Relaxed structures: amorphous Si at 2.378 g/cm³

A learned potential made each cell by melting and quenching, and DFT then relaxed it at 0 K.

A cell of the glass, at a fixed density (Si100), relaxed in r2SCAN+rVV10:
100
Lattice="12.5171 0 0 0 12.5171 0 0 0 12.5171" pbc="T T T"
Si 9.391 6.899 0.035
Si 0.265 0.337 0.085
Si 8.188 4.935 0.098
Si 5.481 7.722 0.093
Si 0.219 5.656 0.168
Si 12.199 10.602 0.204
Si 9.602 3.122 0.254
Si 2.569 0.009 0.355
Si 5.252 2.984 0.429
Si 1.438 9.097 0.41
Si 6.231 0.969 1.088
Si 5.209 9.849 1.08
Si 3.211 3.652 1.249
Si 11.537 3.898 1.265
Si 2.937 10.494 1.517
Si 8.966 10.818 1.496
Si 6.457 4.548 1.628
Si 0.014 1.92 1.789
Si 8.285 1.923 1.785
Si 1.042 7.229 1.75
Si 2.283 1.697 1.892
Si 5.643 6.624 2.087
Si 11.074 10.07 2.171
Si 9.803 6.729 2.394
Si 7.054 9.738 2.563
Si 9.338 0.239 2.795
Si 3.324 6.739 2.766
Si 11.64 7.969 3.038
Si 5.222 0.369 3.159
Si 7.624 7.524 3.203
Si 11.089 4.819 3.349
Si 7.356 3.342 3.392
Si 3.039 4.533 3.447
Si 11.383 1.077 3.563
Si 1.92 11.044 3.616
Si 12.117 11.442 3.719
Si 2.947 0.609 3.79
Si 6.35 11.194 4.274
Si 0.855 4.636 4.399
Si 5.957 1.961 4.644
Si 3.273 7.712 4.811
Si 8.481 12.106 4.836
Si 4.255 3.419 5.272
Si 10.148 4.11 5.384
Si 7.885 4.457 5.357
Si 7.299 6.737 5.393
Si 11.788 7.52 5.376
Si 2.717 9.822 5.41
Si 10.617 11.216 5.514
Si 1.381 6.568 5.614
Si 2.697 1.773 5.819
Si 11.171 2.028 5.75
Si 4.698 10.939 6.011
Si 5.214 7.463 6.118
Si 0.72 3.017 6.192
Si 7.583 1.211 6.3
Si 11.398 9.419 6.601
Si 10.573 5.966 6.756
Si 3.584 0.124 7.246
Si 1.146 9.703 7.189
Si 10.786 0.249 7.267
Si 8.578 7.026 7.347
Si 5.928 9.46 7.264
Si 7.451 3.249 7.489
Si 4.995 3.999 7.456
Si 4.191 6.147 7.728
Si 1.822 6.122 7.835
Si 8.572 12.472 8.06
Si 9.786 8.816 8.155
Si 0.649 4.18 8.336
Si 7.947 10.255 8.314
Si 1.835 11.51 8.402
Si 11.099 5.191 8.922
Si 1.035 8.055 8.886
Si 9.208 3.771 9.097
Si 12.253 12.302 9.134
Si 4.689 0.8 9.161
Si 3.874 2.943 9.256
Si 7.358 6.766 9.421
Si 5.084 9.388 9.401
Si 6.76 1.754 9.594
Si 5.058 7.073 9.595
Si 11.4 8.396 9.78
Si 3.129 10.437 10.046
Si 1.702 3.209 10.166
Si 8.634 0.601 10.34
Si 7.517 4.733 10.42
Si 12.468 1.569 10.632
Si 7.123 10.139 10.618
Si 11.228 10.594 10.611
Si 10.185 2.286 10.655
Si 5.613 3.454 10.717
Si 2.249 8.46 10.866
Si 11.186 6.473 11.056
Si 4.022 12.252 11.126
Si 3.704 6.682 11.421
Si 7.57 7.977 11.448
Si 9.074 11.135 11.554
Si 2.232 4.777 11.924
Si 5.941 11.575 12.182

A cell of the glass, at a fixed density (Si100), relaxed in r2SCAN+rVV10:
100
Lattice="12.5171 0 0 0 12.5171 0 0 0 12.5171" pbc="T T T"
Si 5.598 10.674 0.003
Si 10.945 8.302 0.117
Si 7.308 5.124 0.235
Si 1.133 1.583 0.637
Si 9.729 2.272 0.689
Si 7.645 1.193 0.765
Si 6.283 3.062 0.806
Si 9.517 4.618 0.895
Si 7.104 9.097 0.853
Si 6.079 6.988 1.113
Si 12.48 12.108 1.125
Si 3.58 4.928 1.155
Si 3.957 11.654 1.438
Si 1.262 5.289 1.508
Si 2.763 9.634 1.973
Si 10.981 1.021 2.231
Si 1.506 3.131 2.29
Si 11.426 8.676 2.32
Si 0.592 10.285 2.529
Si 7.494 0.085 2.849
Si 12.308 6.542 2.925
Si 7.416 10.233 2.885
Si 5.813 3.457 3.018
Si 10.287 5.24 3.009
Si 6.131 5.768 3.07
Si 3.609 2.73 3.273
Si 3.711 0.287 3.487
Si 9.585 9.562 3.528
Si 0.068 1.978 3.62
Si 9.555 0.411 3.94
Si 8.293 6.09 3.939
Si 3.801 8.425 3.89
Si 1.544 0.369 4.349
Si 6.821 1.81 4.351
Si 4.364 6.146 4.441
Si 5.793 9.613 4.588
Si 0.309 10.988 4.713
Si 10.318 4.036 5.01
Si 10.513 11.103 4.987
Si 3.255 4.127 5.12
Si 0.56 6.658 5.127
Si 9.055 7.968 5.062
Si 8.905 2.206 5.337
Si 4.621 11.532 5.317
Si 12.165 2.87 5.698
Si 2.328 8.139 5.717
Si 8.087 4.833 5.892
Si 1.141 4.597 6.072
Si 11.093 7.444 6.125
Si 5.704 0.884 6.154
Si 7.011 8.275 6.178
Si 5.585 6.431 6.423
Si 2.283 1.004 6.463
Si 1.249 9.969 6.571
Si 4.196 2.641 6.666
Si 9.988 5.57 6.832
Si 6.216 4.201 7.056
Si 3.042 11.413 7.1
Si 10.226 10.667 7.269
Si 0.244 1.423 7.444
Si 3.729 7.371 7.485
Si 9.125 1.525 7.607
Si 11.886 9.057 7.629
Si 7.127 0.351 7.918
Si 10.947 0.145 8.11
Si 0.504 4.42 8.39
Si 7.065 8.858 8.415
Si 8.172 10.843 8.396
Si 10.714 4.61 8.714
Si 3.461 3.302 8.751
Si 3.357 5.627 8.991
Si 4.893 8.539 9.211
Si 7.049 3.923 9.267
Si 3.785 11.73 9.324
Si 1.362 2.332 9.37
Si 9.209 3.002 9.366
Si 12.382 7.874 9.55
Si 5.707 0.574 9.77
Si 1.285 6.038 9.895
Si 10.443 6.593 9.87
Si 8.381 7.632 9.948
Si 5.173 2.798 10.192
Si 4.97 6.522 10.37
Si 10.8 12.342 10.403
Si 2.056 0.19 10.477
Si 7.129 5.785 10.548
Si 8.812 11.153 10.64
Si 4.067 9.965 10.866
Si 10.535 2.021 11.07
Si 0.202 2.829 11.363
Si 0.181 11.437 11.375
Si 0.354 9.078 11.483
Si 6.995 12.279 11.56
Si 8.877 9.091 11.77
Si 0.413 5.108 11.876
Si 10.817 6.032 12.07
Si 4.218 2.968 12.324
Si 2.602 8.724 12.306
Si 3.175 0.834 12.442
Si 4.044 6.833 12.437

A cell of the glass, at a fixed density (Si100), relaxed in r2SCAN+rVV10:
100
Lattice="12.5171 0 0 0 12.5171 0 0 0 12.5171" pbc="T T T"
Si 11.129 12.033 0.121
Si 10.542 9.831 0.254
Si 4.82 12.124 0.26
Si 1.022 2.285 0.418
Si 4.49 1.867 0.544
Si 3.66 8.291 0.51
Si 8.242 9.128 0.636
Si 3.402 5.957 0.785
Si 1.556 9.232 0.884
Si 10.107 2.917 1.396
Si 6.949 5.51 1.372
Si 1.213 5.523 1.488
Si 7.848 3.404 1.556
Si 1.735 11.421 1.727
Si 7.864 12.436 1.726
Si 10.055 0.63 1.776
Si 10.308 7.008 2.076
Si 8.081 7.316 2.238
Si 4.947 9.31 2.208
Si 7.122 10.321 2.297
Si 3.976 11.365 2.338
Si 10.997 9.199 2.408
Si 1.07 3.419 2.48
Si 4.876 5.646 2.529
Si 4.835 1.906 2.913
Si 7.141 1.696 2.992
Si 0.682 8.854 3.003
Si 11.367 3.523 3.26
Si 0.693 6.648 3.532
Si 0.619 12.17 3.697
Si 11.105 5.747 3.824
Si 5.007 7.639 3.773
Si 10.833 0.111 3.87
Si 4.629 3.899 4.035
Si 10.02 10.411 4.123
Si 3.972 0.184 4.253
Si 7.227 7.67 4.379
Si 2.334 3.315 4.486
Si 7.775 9.915 4.555
Si 1.007 10.212 4.896
Si 8.169 2.133 5.035
Si 1.836 1.108 5.129
Si 10.608 2.359 5.135
Si 6.465 3.801 5.602
Si 1.76 6.788 5.576
Si 3.797 7.902 5.703
Si 7.639 5.956 5.91
Si 9.968 6.027 5.867
Si 11.402 9.901 5.867
Si 1.763 4.628 6.307
Si 2.916 10.005 6.298
Si 6.868 11.188 6.33
Si 12.241 1.162 6.524
Si 4.526 11.756 6.509
Si 8.427 0.386 6.593
Si 10.715 11.901 6.925
Si 10.471 4.034 6.952
Si 10.85 7.93 6.99
Si 3.327 1.2 7.148
Si 4.889 2.991 7.223
Si 0.548 7.431 7.483
Si 4.758 6.861 7.564
Si 3.576 4.837 7.735
Si 0.059 4.276 7.858
Si 7.028 6.64 8.059
Si 1.927 9.148 8.258
Si 7.941 1.484 8.598
Si 0.25 2.131 8.641
Si 7.114 10.716 8.625
Si 9.237 3.41 8.883
Si 5.706 1.827 9.039
Si 10.075 8.775 9.029
Si 10.993 10.979 9.031
Si 5.141 11.991 8.99
Si 7.765 8.579 9.183
Si 3.585 7.877 9.287
Si 2.356 1.479 9.42
Si 0.315 5.917 9.522
Si 7.594 4.963 9.668
Si 2.653 5.792 9.702
Si 0.595 10.354 9.7
Si 10.934 2.241 10.083
Si 8.107 12.229 10.129
Si 5.851 3.67 10.53
Si 1.918 11.994 10.531
Si 10.329 0.045 10.579
Si 11.283 7.402 10.567
Si 4.052 11.128 10.859
Si 4.681 8.867 11.057
Si 3.845 4.73 11.334
Si 6.987 8.295 11.348
Si 2.845 2.673 11.546
Si 12.483 9.082 11.624
Si 7.777 6.087 11.736
Si 6.987 0.182 12.131
Si 11.565 3.169 12.118
Si 12.208 5.361 12.083
Si 6.66 2.488 12.314
Si 10.114 6.424 12.322
Si 0.879 0.053 12.514

A cell of the glass, at a fixed density (Si100), relaxed in r2SCAN+rVV10:
100
Lattice="12.5171 0 0 0 12.5171 0 0 0 12.5171" pbc="T T T"
Si 10.649 11.236 0.219
Si 1.748 5.225 0.415
Si 6.254 7.3 0.436
Si 5.079 11.162 0.456
Si 10.991 3.339 0.556
Si 6.998 5.132 0.911
Si 4.007 7.894 0.862
Si 1.378 9.549 0.942
Si 0.304 11.626 0.888
Si 2.205 1.996 1.025
Si 7.157 10.232 0.955
Si 10.97 7.549 1.297
Si 0.542 3.572 1.531
Si 5.205 3.815 1.5
Si 6.242 1.675 1.849
Si 3.557 9.98 1.847
Si 8.92 11.565 1.784
Si 2.488 6.592 2.098
Si 7.063 8.344 2.331
Si 9.702 2.886 2.461
Si 0.436 7.85 2.615
Si 8.329 1.068 2.824
Si 9.328 8.157 2.841
Si 8.406 4.788 2.851
Si 3.689 4.776 3.046
Si 2.723 1.093 3.082
Si 0.923 12.063 3.059
Si 4.975 0.722 3.526
Si 9.344 10.326 3.715
Si 0.335 4.071 3.764
Si 0.409 9.9 3.955
Si 3.959 9.504 4.127
Si 2.419 3.169 4.186
Si 12.098 6.234 4.2
Si 9.702 6.315 4.15
Si 5.685 7.904 4.208
Si 11.081 2.734 4.334
Si 12.045 0.59 4.591
Si 6.863 4.283 4.555
Si 5.029 5.738 4.571
Si 5.342 11.29 4.718
Si 6.144 2.14 5.032
Si 11.134 10.961 5.081
Si 7.488 10.46 5.174
Si 8.259 1.091 5.339
Si 2.023 9.636 5.522
Si 6.976 8.424 6.092
Si 8.719 6.785 6.246
Si 1.068 1.01 6.344
Si 9.993 2.328 6.36
Si 2.605 2.76 6.44
Si 0.214 6.332 6.432
Si 3.888 5.844 6.602
Si 7.523 4.882 6.701
Si 4.915 2.572 6.931
Si 4.482 11.388 6.907
Si 2.133 11.516 6.882
Si 8.258 11.787 6.884
Si 1.841 4.822 7.2
Si 1.47 8.148 7.223
Si 10.323 10.755 7.291
Si 10.687 6.657 7.56
Si 11.815 1.65 7.732
Si 5.36 9.254 7.661
Si 5.506 4.698 7.77
Si 3.651 7.714 7.885
Si 8.795 3.492 7.999
Si 5.257 0.674 8.184
Si 10.573 8.77 8.551
Si 11.413 12.163 8.795
Si 1.033 11.236 8.933
Si 10.412 4.836 9.012
Si 7.137 12.015 8.973
Si 0.338 9.056 9.058
Si 3.31 1.385 9.275
Si 12.236 3.334 9.378
Si 1.654 4.946 9.551
Si 6.054 10.051 9.735
Si 7.59 2.688 9.929
Si 3.485 6.648 9.919
Si 5.298 5.125 10.042
Si 3.522 3.54 10.222
Si 5.386 1.823 10.431
Si 9.364 8.271 10.533
Si 2.463 12.149 10.503
Si 9.292 5.933 10.725
Si 8.12 0.591 10.791
Si 10.394 0.109 10.878
Si 4.103 10.511 10.958
Si 7.366 4.682 11.167
Si 11.706 2.004 11.264
Si 0.379 6.062 11.251
Si 0.67 8.388 11.274
Si 3.107 8.429 11.32
Si 7.288 8.944 11.45
Si 1.097 0.74 11.999
Si 10.965 9.022 12.057
Si 6.186 0.615 12.276
Si 10.853 5.595 12.415
Si 3.457 3.636 12.51

A cell of the glass, at a fixed density (Si100), relaxed in r2SCAN+rVV10:
100
Lattice="12.5171 0 0 0 12.5171 0 0 0 12.5171" pbc="T T T"
Si 12.031 4.1 0.066
Si 6.343 11.066 0.084
Si 5.721 2.88 0.338
Si 11.296 2.003 0.74
Si 11.92 7.436 0.797
Si 2.7 9.521 0.787
Si 7.971 0.163 0.873
Si 1.721 7.399 0.901
Si 0.602 0.692 1.1
Si 3.562 3.551 1.267
Si 5.069 9.392 1.301
Si 5.359 7.002 1.408
Si 11.628 11.342 1.419
Si 10.999 5.45 1.55
Si 8.698 4.92 1.67
Si 6.863 1.799 2.107
Si 8.908 8.373 2.095
Si 9.47 11.664 2.303
Si 3.609 12.416 2.331
Si 2.317 1.805 2.359
Si 7.415 6.672 2.506
Si 4.019 5.395 2.697
Si 11.181 8.363 2.803
Si 2.311 10.445 2.849
Si 10.555 2.136 2.955
Si 1.838 6.312 3.024
Si 8.529 3.197 3.176
Si 12.484 10.26 3.223
Si 6.061 10.566 3.205
Si 5.599 0.352 3.455
Si 12.221 5.322 3.516
Si 8.296 10.085 3.498
Si 9.973 0.307 4.212
Si 11.975 3.2 4.334
Si 1.549 2.272 4.513
Si 6.736 7.037 4.72
Si 11.026 6.958 4.676
Si 3.227 9.324 4.673
Si 5.181 5.248 4.817
Si 5.493 9.112 4.915
Si 11.741 11.501 5.03
Si 2.007 7.416 5.109
Si 8.651 4.181 5.351
Si 1.088 0.24 5.514
Si 6.164 1.208 5.598
Si 8.908 6.515 5.669
Si 8.374 0.284 5.923
Si 6.435 3.586 5.978
Si 8.33 10.405 5.958
Si 2.781 11.202 5.98
Si 3.302 5.69 6.123
Si 10.708 3.397 6.284
Si 12.501 7.821 6.264
Si 2.158 3.635 6.35
Si 4.353 0.263 6.784
Si 11.885 10.022 6.891
Si 6.273 9.786 6.993
Si 9.738 1.582 7.413
Si 0.132 4.236 7.484
Si 3.013 1.912 7.741
Si 9.662 9.691 7.743
Si 1.409 10.75 7.827
Si 1.07 0.511 7.864
Si 9.358 7.298 7.936
Si 3.97 6.434 8.208
Si 0.28 6.502 8.207
Si 6.707 4.226 8.254
Si 5.829 7.862 8.284
Si 5.446 11.558 8.374
Si 11.496 0.913 8.821
Si 8.062 2.412 8.848
Si 7.5 6.369 8.892
Si 12.377 2.981 9.438
Si 2.149 7.214 9.435
Si 7.042 0.377 9.454
Si 8.72 11.098 9.546
Si 4.875 4.797 9.636
Si 10.946 6.624 9.576
Si 2.237 9.568 9.589
Si 3.934 2.664 9.747
Si 4.239 10.61 10.154
Si 5.512 8.704 10.424
Si 10.609 12.073 10.515
Si 10.911 4.423 10.561
Si 1.821 2.425 10.685
Si 9.001 3.066 10.863
Si 5.434 1.345 11.047
Si 7.493 9.782 11.056
Si 7.429 6.349 11.269
Si 10.842 8.202 11.402
Si 5.029 6.62 11.542
Si 1.425 10.524 11.5
Si 2.591 6.278 11.551
Si 1.904 0.291 11.731
Si 11.656 10.397 11.765
Si 9.601 1.093 11.948
Si 4.22 12.149 12.08
Si 1.872 4.153 12.243
Si 8.673 8.172 12.245
Si 7.575 4.264 12.255

A cell of the glass, at a fixed density (Si100), relaxed in r2SCAN+rVV10:
100
Lattice="12.5171 0 0 0 12.5171 0 0 0 12.5171" pbc="T T T"
Si 0.447 8.481 0.028
Si 10.96 11.684 0.006
Si 10.815 9.342 0.072
Si 6.475 11.913 0.31
Si 4.244 12.343 0.381
Si 7.639 1.414 0.611
Si 4.002 4.242 0.661
Si 0.601 12.179 0.67
Si 4.383 8.136 0.941
Si 0.014 5.182 1.235
Si 8.373 7.121 1.216
Si 1.794 3.694 1.332
Si 10.656 3.778 1.318
Si 9.581 0.278 1.491
Si 8.755 4.886 2.04
Si 0.689 7.325 2.048
Si 6.462 8.141 2.016
Si 9.84 8.779 2.138
Si 6.639 10.443 2.061
Si 7.233 3.018 2.345
Si 2.984 7.204 2.506
Si 3.653 0.199 2.603
Si 10.806 1.873 2.719
Si 5.062 3.798 2.735
Si 8.835 10.887 2.695
Si 1.391 12.189 2.873
Si 4.76 10.831 3.372
Si 1.791 3.275 3.64
Si 11.568 8.171 3.608
Si 0.342 1.486 3.803
Si 4.469 5.857 3.806
Si 3.228 9.1 3.781
Si 3.824 2.15 3.871
Si 6.382 7.183 4.131
Si 9.647 4.957 4.16
Si 7.716 1.784 4.322
Si 1.504 10.478 4.463
Si 8.084 11.956 4.589
Si 9.818 2.728 4.654
Si 11.601 6.135 4.725
Si 1.23 5.06 5.107
Si 6.111 10.953 5.223
Si 7.889 5.839 5.335
Si 12.072 9.678 5.397
Si 3.272 6.112 5.817
Si 6.101 8.722 5.806
Si 3.799 8.427 5.922
Si 0.252 1.027 6.108
Si 4.183 1.512 6.126
Si 6.43 2.194 6.202
Si 2.777 10.488 6.446
Si 11.226 2.699 6.521
Si 11.456 11.71 6.59
Si 9.125 11.938 6.615
Si 4.655 11.815 6.74
Si 6.683 4.389 6.753
Si 0.149 4.449 7.086
Si 11.382 6.391 7.102
Si 9.007 6.59 7.261
Si 12.409 8.439 7.376
Si 2.194 1.564 7.458
Si 4.708 5.293 7.532
Si 7.983 1.208 7.619
Si 7.424 8.27 7.655
Si 8.696 10.173 8.065
Si 9.652 2.724 8.17
Si 1.942 9.288 8.239
Si 8.374 4.642 8.376
Si 1.544 3.425 8.688
Si 5.697 7.086 8.685
Si 10.749 9.382 8.789
Si 11.763 11.435 8.934
Si 4.917 11.934 9.038
Si 2.758 0.21 9.322
Si 3.815 8.289 9.273
Si 3.549 4.427 9.393
Si 6.835 0.65 9.537
Si 11.192 6.371 9.726
Si 1.335 10.94 9.749
Si 8.313 11.436 9.968
Si 10.58 2.226 10.216
Si 2.889 6.457 10.424
Si 4.939 10.021 10.391
Si 10.359 12.467 10.448
Si 0.264 2.912 10.592
Si 7.851 4.482 10.641
Si 0.655 7.063 10.704
Si 10.065 8.175 10.677
Si 6.392 6.307 10.809
Si 6.837 2.405 11.088
Si 4.547 3.079 11.189
Si 3.184 1.225 11.365
Si 7.085 10.12 11.378
Si 12.137 5.006 11.461
Si 9.954 3.972 11.599
Si 7.93 7.894 11.56
Si 1.545 10.42 11.995
Si 4.443 6.288 12.135
Si 3.768 10.144 12.384
Si 1.248 1.845 12.455
